Relaxed point defects in ZnGeN2 (I-42d)

Each is one defect in a periodic cell, named by the atoms that it adds and removes. Nearby atoms may have rearranged, and its site needn't be the most stable one. Unless it was free, the lattice is the bulk crystal's, which may come from another functional.

One N vacancy (Ge20N39Zn20, charge +3), relaxed in r2SCAN:
79
Lattice="-4.5519 0 8.7426 -9.1039 4.5519 0 -6.8279 -6.8279 -4.3713" pbc="T T T"
N -12.655 -3.388 -3.317
Zn -11.329 -4.581 -2.173
Ge -9.115 -2.241 -2.182
Zn -11.351 -0.01 -2.184
Zn -7.032 -4.388 -1.997
Ge -13.474 -2.518 -1.964
N -7.944 -5.851 -1.12
N -14.83 -3.321 -1.089
N -10.238 -3.276 -1.096
N -5.69 -3.292 -1.096
N -12.499 -1.273 -1.071
N -7.964 -1.261 -1.092
N -3.421 -1.278 -1.093
N -10.246 1.269 -1.096
Zn -9.113 -4.562 0.004
Ge -15.943 -2.282 0.023
Ge -11.331 -2.289 0.046
Ge -6.829 -2.248 0.01
Zn -13.656 0.002 0.012
Zn -9.096 0.016 -0.008
Zn -4.556 0.001 -0.001
Ge -11.409 2.241 -0.005
Ge -6.845 2.252 -0.011
N -10.365 -5.693 1.091
N -12.382 -3.419 1.094
N -7.834 -3.418 1.08
N -14.91 -1.155 1.079
N -10.365 -1.117 1.102
N -5.814 -1.136 1.096
N -12.399 1.121 1.096
N -7.829 1.14 1.1
N -3.272 1.135 1.083
N -10.395 3.381 1.099
Zn -9.065 -2.209 2.137
Ge -15.881 0.015 2.14
Ge -11.379 -4.567 2.166
Zn -18.215 -2.287 2.172
Zn -13.644 -2.279 2.197
Zn -4.546 -2.272 2.187
Ge -11.389 0.005 2.203
Ge -6.817 0.003 2.187
Ge -2.291 -0.02 2.176
Zn -9.131 2.232 2.169
N -12.498 -5.537 3.302
N -14.793 -3.542 3.277
N -10.272 -3.51 3.267
N -17.055 -1.006 3.252
N -12.527 -1.004 3.277
N -7.955 -1.003 3.288
N -3.409 -1.009 3.282
N -14.801 1.009 3.281
N -10.245 1.002 3.286
N -5.68 1.017 3.273
Ge -8.919 -4.312 4.15
Ge -13.667 -4.537 4.377
Zn -15.894 -2.255 4.36
Zn -11.404 -2.234 4.388
Zn -6.779 -2.238 4.355
Ge -13.65 0.007 4.367
Ge -9.107 0.002 4.371
Ge -4.544 -0.003 4.364
Zn -6.811 2.214 4.425
Zn -11.378 2.269 4.374
N -12.663 -3.39 5.457
N -8.109 -3.433 5.499
N -14.664 -1.124 5.458
N -10.111 -1.135 5.46
N -5.553 -1.121 5.478
N -12.647 1.138 5.463
N -8.106 1.138 5.475
N -10.114 3.414 5.469
Ge -13.66 2.258 6.54
Ge -9.129 -2.25 6.565
Zn -11.378 0.007 6.555
Zn -6.852 -0.002 6.554
Ge -9.109 2.281 6.567
N -10.245 1.276 7.652
N -12.519 3.291 7.657
Zn -4.766 -0.176 8.554

One N vacancy (Ge20N39Zn20, charge -1), loosely relaxed in r2SCAN:
79
Lattice="-4.5519 0 8.7426 -9.1039 4.5519 0 -6.8279 -6.8279 -4.3713" pbc="T T T"
N -12.701 -3.383 -3.231
Zn -6.712 -4.657 -2.23
Zn -11.4 -4.522 -2.191
Ge -9.081 -2.294 -2.194
Zn -11.429 -0.026 -2.212
Ge -13.866 -2.246 -2.132
N -7.93 -5.842 -1.098
N -10.223 -3.288 -1.099
N -5.669 -3.318 -1.125
N -12.532 -1.287 -1.098
N -7.951 -1.282 -1.1
N -3.411 -1.281 -1.094
N -10.252 1.271 -1.116
N -14.815 -3.418 -0.951
Zn -9.082 -4.556 -0.01
Ge -15.929 -2.321 0.037
Ge -11.387 -2.269 -0.028
Ge -6.804 -2.298 -0.027
Zn -13.635 -0.025 0.005
Zn -9.101 0.007 -0.029
Zn -4.542 -0.002 0
Ge -11.36 2.284 -0.003
Ge -6.825 2.298 0.031
N -10.371 -5.681 1.082
N -12.396 -3.404 1.071
N -7.809 -3.412 1.072
N -14.931 -1.142 1.102
N -10.379 -1.106 1.051
N -5.817 -1.147 1.078
N -7.839 1.132 1.089
N -3.272 1.142 1.095
N -12.373 1.157 1.095
N -10.337 3.44 1.079
Zn -9.063 -2.217 2.119
Ge -11.365 -4.502 2.16
Zn -13.655 -2.275 2.186
Zn -4.547 -2.274 2.185
Zn -18.208 -2.247 2.209
Ge -15.939 -0.001 2.2
Ge -11.375 -0.001 2.177
Ge -6.82 0.001 2.175
Ge -2.259 0.001 2.183
Zn -9.101 2.273 2.211
N -10.24 -3.402 3.133
N -12.486 -5.535 3.281
N -14.8 -3.536 3.302
N -17.086 -0.977 3.282
N -12.523 -0.991 3.274
N -7.95 -0.99 3.279
N -3.396 -1.008 3.275
N -14.787 1.016 3.281
N -10.246 0.993 3.288
N -5.673 0.993 3.268
Ge -9.312 -4.572 4.324
Zn -11.372 -2.272 4.34
Zn -11.284 -6.729 4.408
Ge -13.643 -4.546 4.374
Zn -15.989 -2.255 4.4
Zn -6.849 -2.297 4.373
Ge -13.656 0.007 4.377
Ge -9.099 -0.004 4.382
Ge -4.538 -0.001 4.366
Zn -6.802 2.217 4.418
Zn -11.373 2.268 4.381
N -8.137 -3.443 5.417
N -12.601 -3.445 5.472
N -14.643 -1.149 5.464
N -10.111 -1.141 5.467
N -5.549 -1.135 5.459
N -12.651 1.147 5.48
N -8.106 1.104 5.516
N -10.138 3.404 5.507
Ge -9.084 -2.297 6.53
Zn -11.372 0.002 6.563
Zn -6.802 -0.004 6.581
Ge -13.654 2.294 6.571
Ge -9.106 2.272 6.583
N -10.252 1.275 7.673
N -12.524 3.309 7.684

One N vacancy (Ge20N39Zn20, charge +2, atomic moments summing to 0.7 μB), loosely relaxed in r2SCAN:
79
Lattice="-4.5519 0 8.7426 -9.1039 4.5519 0 -6.8279 -6.8279 -4.3713" pbc="T T T"
N -12.649 -3.401 -3.303
Zn -11.365 -4.556 -2.175
Ge -9.11 -2.254 -2.183
Zn -11.355 0.002 -2.179
Zn -6.966 -4.431 -2.054
Ge -13.59 -2.316 -2.144
N -7.949 -5.833 -1.118
N -14.803 -3.269 -1.113
N -10.241 -3.279 -1.099
N -5.684 -3.292 -1.097
N -12.503 -1.255 -1.083
N -7.961 -1.269 -1.091
N -3.413 -1.271 -1.092
N -10.234 1.272 -1.087
Zn -9.113 -4.557 0.002
Ge -15.931 -2.273 0.011
Ge -11.365 -2.289 0.015
Ge -6.829 -2.264 0.01
Zn -13.651 0.002 0.018
Zn -9.098 -0.001 0.001
Zn -4.555 -0.001 -0.001
Ge -11.392 2.257 -0.002
Ge -6.831 2.261 -0.006
N -10.37 -5.694 1.089
N -12.387 -3.422 1.092
N -7.84 -3.42 1.089
N -14.924 -1.141 1.094
N -10.368 -1.141 1.103
N -5.816 -1.141 1.094
N -12.388 1.134 1.099
N -7.829 1.137 1.095
N -3.283 1.141 1.089
N -10.384 3.401 1.102
Ge -11.376 -4.561 2.174
Zn -18.202 -2.281 2.171
Zn -13.645 -2.274 2.19
Zn -9.086 -2.263 2.182
Zn -4.549 -2.276 2.191
Ge -15.919 0.009 2.177
Ge -11.378 0.002 2.194
Ge -6.824 -0.004 2.185
Ge -2.292 -0.007 2.179
Zn -9.108 2.261 2.181
N -12.501 -5.549 3.3
N -10.249 -3.557 3.296
N -14.784 -3.548 3.271
N -17.062 -1.023 3.274
N -12.515 -1.005 3.278
N -7.962 -1.012 3.284
N -3.41 -1.005 3.282
N -14.798 1.005 3.284
N -10.237 1.006 3.278
N -5.688 1.01 3.271
Ge -9.039 -4.509 4.331
Ge -13.665 -4.544 4.376
Zn -15.903 -2.275 4.361
Zn -11.382 -2.254 4.375
Zn -6.806 -2.267 4.361
Ge -13.648 0.002 4.37
Ge -9.102 0.003 4.368
Ge -4.551 -0.001 4.366
Zn -11.376 2.27 4.37
Zn -6.817 2.26 4.371
N -12.654 -3.399 5.455
N -8.099 -3.423 5.486
N -14.659 -1.131 5.46
N -10.104 -1.132 5.463
N -5.557 -1.13 5.472
N -12.645 1.14 5.464
N -8.094 1.148 5.458
N -10.107 3.414 5.456
Zn -6.84 0.004 6.549
Ge -13.655 2.267 6.547
Ge -9.11 -2.259 6.561
Zn -11.377 0.003 6.557
Ge -9.103 2.282 6.556
N -10.239 1.275 7.647
N -12.513 3.294 7.657
Zn -4.693 -0.123 8.613

One Zn vacancy (Ge20N40Zn19, charge -1, atomic moments summing to 0.7 μB), loosely relaxed in r2SCAN:
79
Lattice="-4.5519 0 8.7426 -9.1039 4.5519 0 -6.8279 -6.8279 -4.3713" pbc="T T T"
N -12.645 -3.42 -3.271
N -14.613 -1.085 -3.239
Zn -11.376 -4.551 -2.181
Zn -6.831 -4.594 -2.23
Ge -13.672 -2.27 -2.207
Ge -9.103 -2.279 -2.187
Zn -11.383 0.004 -2.183
N -7.967 -5.827 -1.091
N -14.791 -3.279 -1.087
N -10.235 -3.28 -1.09
N -5.692 -3.286 -1.107
N -12.51 -1.275 -1.092
N -7.964 -1.268 -1.096
N -3.42 -1.271 -1.103
N -10.24 1.269 -1.096
Zn -9.107 -4.562 -0.001
Zn -13.65 -4.545 0.009
Ge -15.933 -2.276 0.001
Ge -11.378 -2.28 0.001
Ge -6.826 -2.282 -0.01
Zn -13.66 -0.009 -0.018
Zn -9.102 0.006 -0.002
Zn -4.541 -0.002 0.001
Ge -11.378 2.282 -0.012
Ge -6.826 2.277 0.005
N -10.377 -5.684 1.094
N -12.374 -3.411 1.095
N -7.831 -3.414 1.088
N -14.925 -1.136 1.094
N -10.37 -1.136 1.092
N -5.824 -1.141 1.086
N -12.394 1.128 1.081
N -7.83 1.134 1.095
N -3.285 1.145 1.091
N -10.429 3.342 1.142
Ge -11.389 -4.572 2.217
Zn -18.239 -2.267 2.219
Zn -13.651 -2.284 2.185
Zn -9.103 -2.28 2.189
Zn -4.545 -2.274 2.183
Ge -15.932 0 2.186
Ge -11.38 0.001 2.182
Ge -6.823 0.002 2.184
Ge -2.262 0.002 2.163
Zn -9.099 2.306 2.154
N -12.571 -5.519 3.244
N -14.808 -3.53 3.285
N -10.236 -3.543 3.279
N -17.065 -1.001 3.275
N -12.517 -1.002 3.28
N -7.962 -1.003 3.274
N -3.416 -0.999 3.272
N -14.791 1.006 3.274
N -10.241 1.007 3.276
N -5.691 1.006 3.281
Ge -13.646 -4.557 4.362
Ge -9.107 -4.56 4.375
Zn -15.942 -2.277 4.375
Zn -11.38 -2.284 4.369
Zn -6.813 -2.264 4.371
Ge -13.659 0.001 4.374
Ge -9.099 0.005 4.368
Ge -4.545 0.005 4.374
Zn -11.383 2.282 4.371
N -12.652 -3.411 5.466
N -8.082 -3.398 5.452
N -14.662 -1.138 5.466
N -10.108 -1.135 5.456
N -5.548 -1.135 5.462
N -12.654 1.139 5.461
N -8.097 1.138 5.465
N -10.115 3.419 5.469
Ge -9.1 -2.278 6.547
Zn -11.377 0.007 6.551
Zn -6.791 0.005 6.592
Ge -13.649 2.296 6.579
Ge -9.101 2.28 6.561
N -12.446 3.23 7.606
N -10.229 1.26 7.651

One Ge vacancy (Ge19N40Zn20, charge -4), relaxed in r2SCAN:
79
Lattice="-4.5519 0 8.7426 -9.1039 4.5519 0 -6.8279 -6.8279 -4.3713" pbc="T T T"
Zn -15.919 -2.272 -4.335
N -12.599 -3.409 -3.344
N -14.628 -1.135 -3.285
Zn -11.383 -4.555 -2.202
Ge -13.674 -2.339 -2.166
Ge -9.117 -2.299 -2.198
Zn -11.382 -0.006 -2.192
Zn -6.828 -4.647 -2.123
N -14.709 -3.362 -1.166
N -8.032 -5.739 -1.144
N -10.258 -3.274 -1.088
N -5.696 -3.268 -1.112
N -12.504 -1.263 -1.119
N -7.978 -1.285 -1.106
N -3.409 -1.284 -1.1
N -10.246 1.271 -1.1
Zn -9.055 -4.605 -0.01
Zn -13.703 -4.498 -0.017
Ge -11.402 -2.273 -0.008
Ge -6.841 -2.297 -0.002
Zn -13.712 -0.054 -0.002
Zn -9.107 -0.004 -0.005
Zn -4.555 -0.025 0.007
Ge -11.369 2.285 0.013
Ge -6.809 2.262 -0.004
N -10.379 -5.691 1.114
N -12.373 -3.413 1.107
N -7.843 -3.394 1.112
N -5.833 -1.164 1.098
N -10.383 -1.139 1.092
N -12.377 1.144 1.08
N -7.833 1.108 1.073
N -3.319 1.113 1.056
N -10.39 3.427 1.088
N -14.836 -1.054 1.156
Zn -18.12 -2.281 2.128
Zn -13.744 -2.28 2.113
Ge -15.87 -0.023 2.144
Ge -11.38 -4.553 2.191
Zn -9.102 -2.275 2.188
Zn -4.546 -2.29 2.197
Ge -11.394 0.004 2.186
Ge -6.822 0.006 2.184
Ge -2.236 0.056 2.233
Zn -9.093 2.362 2.247
N -12.511 -5.558 3.291
N -14.787 -3.579 3.26
N -10.24 -3.543 3.286
N -17.055 -0.969 3.272
N -12.504 -0.999 3.295
N -7.966 -0.997 3.284
N -3.419 -1.016 3.264
N -10.239 0.998 3.258
N -5.675 0.987 3.284
N -14.811 1.059 3.333
Zn -15.92 -2.28 4.307
Ge -13.679 -4.563 4.376
Ge -9.089 -4.561 4.37
Zn -11.396 -2.28 4.372
Zn -6.823 -2.247 4.394
Ge -13.665 0.011 4.359
Ge -9.102 0.026 4.369
Ge -4.524 -0.005 4.37
Zn -11.321 2.323 4.386
N -12.658 -3.407 5.442
N -8.099 -3.398 5.465
N -14.663 -1.141 5.451
N -10.106 -1.136 5.451
N -5.541 -1.121 5.489
N -12.664 1.126 5.47
N -8.092 1.121 5.478
N -10.192 3.34 5.528
Ge -9.164 2.301 6.52
Ge -9.112 -2.274 6.556
Zn -11.381 0.009 6.555
Zn -6.83 0.016 6.564
Ge -13.633 2.281 6.569
N -10.24 1.207 7.679
N -12.533 3.278 7.685

One Ge vacancy (Ge19N40Zn20, charge -3, atomic moments summing to 0.7 μB), loosely relaxed in r2SCAN:
79
Lattice="-4.5519 0 8.7426 -9.1039 4.5519 0 -6.8279 -6.8279 -4.3713" pbc="T T T"
Zn -15.924 -2.274 -4.344
N -12.616 -3.407 -3.321
N -14.638 -1.134 -3.287
Zn -11.375 -4.554 -2.198
Ge -13.681 -2.315 -2.169
Ge -9.113 -2.295 -2.194
Zn -11.385 -0.005 -2.188
Zn -6.833 -4.629 -2.135
N -14.712 -3.401 -1.188
N -8.011 -5.749 -1.146
N -10.253 -3.275 -1.087
N -5.697 -3.272 -1.11
N -12.514 -1.267 -1.111
N -7.975 -1.281 -1.103
N -3.411 -1.28 -1.104
N -10.243 1.272 -1.102
Zn -9.048 -4.606 -0.015
Zn -13.687 -4.51 -0.007
Ge -11.398 -2.276 -0.007
Ge -6.84 -2.294 -0.003
Zn -13.723 -0.056 -0.003
Zn -9.11 -0.005 -0.007
Zn -4.553 -0.022 0.004
Ge -11.378 2.28 0.005
Ge -6.815 2.269 0
N -10.374 -5.688 1.108
N -12.376 -3.412 1.107
N -7.841 -3.397 1.11
N -5.832 -1.157 1.094
N -10.385 -1.138 1.091
N -12.389 1.136 1.074
N -7.835 1.114 1.072
N -3.316 1.115 1.059
N -10.392 3.42 1.08
N -14.844 -1.07 1.174
Zn -18.135 -2.264 2.143
Zn -13.727 -2.283 2.135
Ge -11.377 -4.552 2.19
Zn -9.102 -2.274 2.185
Zn -4.547 -2.283 2.193
Ge -15.888 -0.015 2.159
Ge -11.397 0.003 2.181
Ge -6.822 0.006 2.183
Ge -2.23 0.053 2.225
Zn -9.113 2.334 2.217
N -12.51 -5.556 3.289
N -14.784 -3.573 3.277
N -10.239 -3.541 3.284
N -17.058 -0.975 3.28
N -12.509 -1 3.29
N -7.965 -0.995 3.28
N -3.414 -1.012 3.262
N -10.244 0.997 3.259
N -5.677 0.993 3.283
N -14.807 1.052 3.323
Zn -15.921 -2.276 4.327
Ge -13.667 -4.564 4.385
Ge -9.094 -4.555 4.372
Zn -11.392 -2.277 4.37
Zn -6.824 -2.25 4.39
Ge -13.661 0.013 4.361
Ge -9.103 0.021 4.367
Ge -4.524 -0.001 4.367
Zn -11.326 2.32 4.368
N -12.654 -3.401 5.444
N -8.099 -3.4 5.465
N -14.66 -1.134 5.457
N -10.106 -1.133 5.453
N -5.541 -1.121 5.48
N -12.651 1.139 5.463
N -8.089 1.122 5.474
N -10.198 3.325 5.559
Ge -9.125 2.282 6.546
Ge -9.113 -2.276 6.556
Zn -11.382 0.005 6.555
Zn -6.824 0.012 6.564
Ge -13.638 2.282 6.563
N -10.242 1.226 7.672
N -12.521 3.285 7.668

One interstitial N atom (Ge20N41Zn20, charge +1, atomic moments summing to 1.5 μB), loosely relaxed in r2SCAN:
81
Lattice="-4.5519 0 8.7426 -9.1039 4.5519 0 -6.8279 -6.8279 -4.3713" pbc="T T T"
N -12.623 -3.363 -3.281
N -14.698 -1.138 -3.292
Zn -11.395 -4.534 -2.177
Zn -6.853 -4.548 -2.191
Ge -13.698 -2.267 -2.203
Ge -9.124 -2.297 -2.189
Zn -11.458 -0.023 -2.227
N -10.343 1.281 -1.156
N -7.999 -5.804 -1.094
N -14.835 -3.276 -1.102
N -10.265 -3.282 -1.081
N -5.717 -3.285 -1.097
N -12.563 -1.288 -1.095
N -7.985 -1.272 -1.087
N -3.449 -1.269 -1.109
Zn -9.389 -0.183 -0.206
Ge -6.675 2.397 -0.123
Zn -9.122 -4.539 0.016
Ge -11.451 -2.319 0
Ge -6.842 -2.287 0.005
Ge -15.958 -2.24 0.007
Zn -13.677 0.003 -0.002
Zn -4.556 -0.001 -0.018
Zn -0.039 -0.004 0.01
Ge -11.427 2.285 -0.009
N -10.376 -5.678 1.125
N -12.443 -3.447 1.09
N -7.847 -3.406 1.102
N -10.46 -1.199 1.109
N -5.774 -1.191 1.091
N -14.946 -1.122 1.096
N -12.391 1.125 1.09
N -8.721 1.143 1.093
N -7.413 1.123 1.083
N -3.336 1.168 1.086
N -10.47 3.469 1.079
Ge -11.416 -4.552 2.196
Zn -18.216 -2.258 2.189
Zn -13.676 -2.266 2.18
Zn -9.133 -2.285 2.174
Zn -4.52 -2.316 2.216
Ge -15.947 0.012 2.196
Ge -11.419 -0.021 2.198
Ge -2.343 0.048 2.191
Ge -6.674 -0.138 2.304
Zn -9.4 2.452 2.394
N -12.547 -5.561 3.284
N -14.807 -3.536 3.266
N -10.276 -3.541 3.273
N -17.086 -0.996 3.281
N -12.554 -1.016 3.289
N -7.985 -1.012 3.268
N -3.428 -0.998 3.298
N -14.809 1.008 3.297
N -5.65 0.999 3.32
N -10.332 0.979 3.351
Zn -6.854 2.266 4.339
Ge -9.143 -4.551 4.357
Ge -13.683 -4.547 4.365
Zn -11.406 -2.279 4.374
Zn -6.848 -2.296 4.405
Zn -15.908 -2.235 4.352
Ge -13.673 -0.003 4.385
Ge -9.126 -0.006 4.375
Ge -4.531 -0.002 4.425
Zn -11.434 2.284 4.429
N -8.147 -3.417 5.45
N -8.093 1.128 5.431
N -12.675 -3.42 5.46
N -14.673 -1.134 5.483
N -10.13 -1.143 5.46
N -5.569 -1.136 5.478
N -12.679 1.129 5.491
N -10.12 3.427 5.459
Ge -9.067 2.289 6.504
Ge -9.137 -2.281 6.552
Zn -11.391 -0.003 6.557
Zn -6.847 0 6.56
Ge -13.69 2.261 6.566
N -10.199 1.278 7.588
N -12.543 3.271 7.664

One interstitial N atom (Ge20N41Zn20, charge +3), loosely relaxed in r2SCAN:
81
Lattice="-4.5519 0 8.7426 -9.1039 4.5519 0 -6.8279 -6.8279 -4.3713" pbc="T T T"
N -6.411 -5.696 -3.286
N -12.609 -3.429 -3.309
N -14.354 -1.145 -3.292
Zn -11.301 -4.592 -2.159
Ge -9.124 -2.218 -2.177
Zn -11.355 -0.004 -2.184
Zn -7.135 -4.312 -1.901
Ge -13.422 -2.547 -1.949
N -7.983 -5.859 -1.06
N -14.804 -3.327 -1.08
N -10.223 -3.271 -1.085
N -5.693 -3.275 -1.09
N -12.468 -1.284 -1.058
N -3.425 -1.285 -1.092
N -7.959 -1.249 -1.089
N -10.24 1.262 -1.096
Ge -15.926 -2.299 0.026
Ge -6.813 -2.223 0.018
Zn -13.654 -0.008 -0.012
Zn -9.084 0.028 0.005
Zn -4.544 0.006 0
Ge -11.423 2.219 -0.011
Ge -6.831 2.25 -0.01
Zn -9.119 -4.542 0.054
Ge -11.311 -2.277 0.061
N -10.359 -5.697 1.104
N -12.366 -3.415 1.097
N -7.807 -3.404 1.081
N -14.89 -1.16 1.061
N -10.344 -1.108 1.11
N -5.8 -1.118 1.107
N -12.406 1.107 1.093
N -7.815 1.145 1.105
N -3.254 1.129 1.085
N -10.418 3.354 1.104
Zn -9.056 -2.205 2.141
Ge -15.854 0.01 2.121
Ge -11.366 -4.557 2.169
Zn -18.202 -2.294 2.174
Zn -13.636 -2.282 2.191
Zn -4.541 -2.271 2.183
Ge -11.383 0 2.2
Ge -6.804 0.017 2.198
Ge -2.291 -0.027 2.189
Zn -9.114 2.235 2.17
N -17.017 -1 3.222
N -12.534 -5.532 3.254
N -14.792 -3.541 3.269
N -10.245 -3.511 3.259
N -12.517 -1.014 3.273
N -7.942 -0.995 3.289
N -3.41 -1.015 3.288
N -14.786 1.009 3.271
N -10.243 1.005 3.28
N -5.665 1.023 3.288
Ge -8.862 -4.294 4.125
Zn -6.759 -2.226 4.343
Ge -13.673 -4.533 4.37
Zn -15.891 -2.259 4.357
Zn -11.385 -2.246 4.382
Ge -13.644 -0.001 4.354
Ge -9.104 0.005 4.363
Ge -4.535 -0.002 4.373
Zn -6.807 2.22 4.434
Zn -11.372 2.264 4.373
N -12.686 -3.366 5.451
N -8.074 -3.398 5.488
N -14.67 -1.116 5.453
N -10.11 -1.131 5.452
N -5.541 -1.125 5.483
N -12.643 1.126 5.45
N -8.106 1.134 5.473
N -10.108 3.405 5.47
Zn -11.375 0.007 6.548
Zn -6.877 -0.027 6.522
Ge -13.65 2.238 6.532
Ge -9.129 -2.249 6.555
Ge -9.107 2.274 6.565
N -12.517 3.272 7.644
N -10.238 1.269 7.651
Zn -4.862 -0.262 8.463

One interstitial N atom (Ge20N41Zn20, charge -1), loosely relaxed in r2SCAN:
81
Lattice="-4.5519 0 8.7426 -9.1039 4.5519 0 -6.8279 -6.8279 -4.3713" pbc="T T T"
N -12.652 -3.436 -3.304
N -14.628 -1.141 -3.261
Zn -6.792 -4.563 -2.165
Zn -11.369 -4.539 -2.209
Ge -13.65 -2.322 -2.188
Ge -9.091 -2.295 -2.17
Zn -11.363 0.016 -2.097
N -3.371 -1.17 -1.158
N -10.08 1.342 -1.249
N -7.949 -5.825 -1.087
N -14.815 -3.313 -1.113
N -10.227 -3.31 -1.091
N -5.664 -3.262 -1.08
N -12.519 -1.344 -1.101
N -7.964 -1.278 -1.077
Ge -11.192 2.418 -0.192
Zn -13.654 -4.54 -0.01
Zn -9.059 -4.536 0.005
Ge -15.944 -2.315 -0.003
Ge -11.365 -2.305 0.008
Ge -6.808 -2.269 0.013
Zn -13.713 -0.073 -0.027
Zn -9.176 0.007 -0.001
Zn -4.535 0 0
Ge -6.828 2.264 -0.028
N -11.84 0.914 0.454
N -10.341 -5.659 1.092
N -12.381 -3.436 1.098
N -7.782 -3.425 1.109
N -14.959 -1.217 1.111
N -10.344 -1.237 1.137
N -5.833 -1.098 1.096
N -7.851 1.143 1.066
N -3.274 1.146 1.078
N -10.311 3.489 1.062
N -12.881 0.889 1.543
Ge -11.346 -4.533 2.195
Zn -18.161 -2.253 2.166
Zn -13.641 -2.289 2.203
Zn -9.062 -2.309 2.209
Ge -11.437 -0.076 2.193
Ge -15.889 -0.02 2.205
Ge -6.846 0.028 2.179
Ge -2.25 0.027 2.158
Zn -9.138 2.254 2.151
Zn -4.665 -2.182 2.314
N -10.25 0.963 3.226
N -12.493 -5.544 3.267
N -14.799 -3.568 3.277
N -10.2 -3.569 3.312
N -17.049 -1.017 3.289
N -7.943 -1.002 3.289
N -3.385 -0.953 3.265
N -5.688 1.036 3.255
N -12.49 -1.149 3.383
N -14.845 0.97 3.384
Zn -11.31 -6.789 4.338
Ge -4.517 0.064 4.341
Zn -11.359 2.254 4.283
Ge -13.641 -4.552 4.364
Ge -9.056 -4.563 4.401
Zn -15.912 -2.28 4.386
Zn -11.337 -2.338 4.441
Zn -6.821 -2.262 4.42
Ge -13.633 -0.052 4.376
Ge -9.118 -0.008 4.352
N -5.498 -1.089 5.418
N -12.575 1.118 5.389
N -8.112 1.154 5.424
N -10.13 3.375 5.442
N -12.642 -3.459 5.5
N -8.076 -3.415 5.503
N -14.655 -1.156 5.503
N -10.083 -1.146 5.478
Ge -13.53 2.313 6.439
Zn -6.791 0.067 6.482
Ge -9.111 2.264 6.547
Ge -9.064 -2.263 6.582
Zn -11.378 -0.02 6.554
N -10.238 1.252 7.64
N -12.462 3.312 7.609

One interstitial N atom (Ge20N41Zn20, charge -3), loosely relaxed in r2SCAN:
81
Lattice="-4.5519 0 8.7426 -9.1039 4.5519 0 -6.8279 -6.8279 -4.3713" pbc="T T T"
N -12.639 -3.348 -3.33
N -14.685 -1.15 -3.285
Zn -11.418 -0.074 -2.257
Zn -6.857 -4.565 -2.21
Zn -11.437 -4.517 -2.222
Ge -13.686 -2.295 -2.204
Ge -9.114 -2.291 -2.195
N -10.389 1.311 -1.426
N -8.001 -5.784 -1.071
N -14.832 -3.294 -1.11
N -10.261 -3.308 -1.128
N -5.741 -3.318 -1.109
N -12.547 -1.311 -1.105
N -7.973 -1.281 -1.097
N -3.403 -1.333 -1.047
Zn -9.113 -4.512 0.017
Ge -15.965 -2.273 -0.017
Ge -11.421 -2.348 0
Ge -6.823 -2.285 0.004
Zn -13.703 -0.034 -0.004
Zn -9.114 -0.02 -0.05
Zn -4.536 -0.04 -0.025
Ge -6.77 2.276 -0.036
Ge -11.281 2.124 0.104
N -10.449 3.622 1.039
N -10.366 -5.66 1.108
N -12.474 -3.49 1.052
N -7.821 -3.414 1.108
N -14.961 -1.168 1.096
N -5.813 -1.166 1.094
N -12.63 1.114 1.107
N -10.115 1.094 1.053
N -7.584 1.162 1.098
N -3.359 1.203 1.075
N -10.45 -1.415 1.17
Ge -11.261 0.1 2.07
Ge -11.419 -4.541 2.177
Zn -18.223 -2.274 2.192
Zn -9.091 -2.293 2.223
Zn -4.581 -2.277 2.223
Zn -13.621 -2.249 2.175
Ge -15.925 -0.002 2.194
Ge -6.783 -0.008 2.191
Ge -2.317 0.069 2.158
Zn -9.14 2.237 2.193
N -14.789 -3.534 3.246
N -12.49 -0.991 3.236
N -12.533 -5.551 3.269
N -10.277 -3.571 3.287
N -17.089 -0.999 3.269
N -7.951 -1.002 3.297
N -3.418 -0.964 3.279
N -14.83 0.99 3.328
N -5.663 1.024 3.28
N -10.31 0.958 3.559
Zn -15.914 -2.259 4.33
Zn -11.383 -2.238 4.343
Ge -13.616 -0.017 4.341
Zn -6.884 2.221 4.339
Ge -9.143 -4.565 4.364
Ge -13.676 -4.549 4.353
Zn -6.835 -2.281 4.424
Ge -9.11 -0.033 4.439
Ge -4.538 0.044 4.37
Zn -11.4 2.31 4.389
N -12.659 -3.419 5.444
N -8.149 -3.443 5.443
N -14.638 -1.171 5.426
N -5.539 -1.082 5.428
N -12.648 1.135 5.444
N -10.098 -1.206 5.515
N -8.057 1.097 5.502
N -10.11 3.434 5.476
Zn -11.372 0.002 6.527
Ge -13.681 2.267 6.5
Ge -9.078 2.271 6.52
Ge -9.087 -2.319 6.609
Zn -6.829 -0.072 6.619
N -10.203 1.268 7.597
N -12.52 3.258 7.627
Zn -4.561 -0.015 8.719
